Relaxed point defects in Ga4SnSb2Te (I-42m)

Each is one defect in a periodic cell, named by the atoms that it adds and removes. Nearby atoms may have rearranged, and its site needn't be the most stable one. Unless it was free, the lattice is the bulk crystal's, which may come from another functional.

One interstitial C atom (CGa32Sb16Sn8Te8, net moment 0.9 μB), relaxed in r2SCAN+rVV10 with the lattice free:
65
Lattice="-12.1828 0.0617 -0.0093 0.0617 -12.1815 -0.0061 -12.1119 -12.1139 12.5088" pbc="T T T"
Te -9.075 -9.075 0.018
Te -3 -9.129 0.015
Sn -0.017 -6.067 0.009
Te -9.127 -3.003 0.013
Sn -6.066 -0.019 0.005
Sn -5.859 -5.863 0.113
Sn -0.23 -0.235 0.164
C -2.974 -2.983 1.124
Ga -10.733 -10.737 1.52
Ga -7.472 -13.637 1.618
Ga -4.547 -10.725 1.602
Ga -13.633 -7.477 1.617
Ga -7.425 -7.431 1.571
Ga -10.719 -4.553 1.602
Ga -4.3 -4.308 1.66
Ga -13.823 -13.834 1.897
Sb -9.08 -12.119 3.096
Sb -12.116 -9.084 3.096
Sb -6.045 -9.114 3.105
Sb -9.108 -6.05 3.105
Sb -6 -15.196 3.172
Sb -15.192 -6.005 3.172
Sb -12.05 -15.205 3.259
Sb -15.198 -12.057 3.253
Ga -7.58 -16.664 4.654
Ga -10.486 -13.679 4.698
Ga -13.677 -10.492 4.697
Ga -7.638 -10.545 4.668
Ga -16.661 -7.585 4.652
Ga -10.539 -7.644 4.667
Ga -13.638 -16.687 4.759
Ga -16.681 -13.645 4.755
Sn -15.15 -15.155 6.249
Sn -9.024 -15.181 6.208
Sn -15.178 -9.029 6.207
Te -6.084 -6.089 6.249
Te -12.104 -12.108 6.26
Te -6.092 -12.115 6.306
Sn -9.093 -9.099 6.281
Te -12.109 -6.099 6.306
Ga -10.41 -16.678 7.794
Ga -16.622 -16.628 7.819
Ga -13.686 -13.692 7.844
Ga -16.674 -10.416 7.792
Ga -7.691 -13.702 7.856
Ga -10.546 -10.552 7.897
Ga -13.697 -7.697 7.856
Ga -19.819 -7.581 7.883
Sb -15.165 -18.302 9.286
Sb -18.3 -15.172 9.283
Sb -12.008 -15.211 9.265
Sb -15.206 -12.012 9.263
Sb -18.173 -21.208 9.427
Sb -21.204 -18.176 9.426
Sb -12.085 -21.314 9.458
Sb -21.309 -12.089 9.455
Ga -13.481 -16.891 10.686
Ga -16.892 -13.483 10.679
Ga -10.628 -19.687 10.983
Ga -16.718 -19.611 10.991
Ga -19.606 -16.724 10.992
Ga -10.749 -13.621 10.999
Ga -13.617 -10.756 11
Ga -19.685 -10.631 10.982
Te -14.783 -14.781 11.593
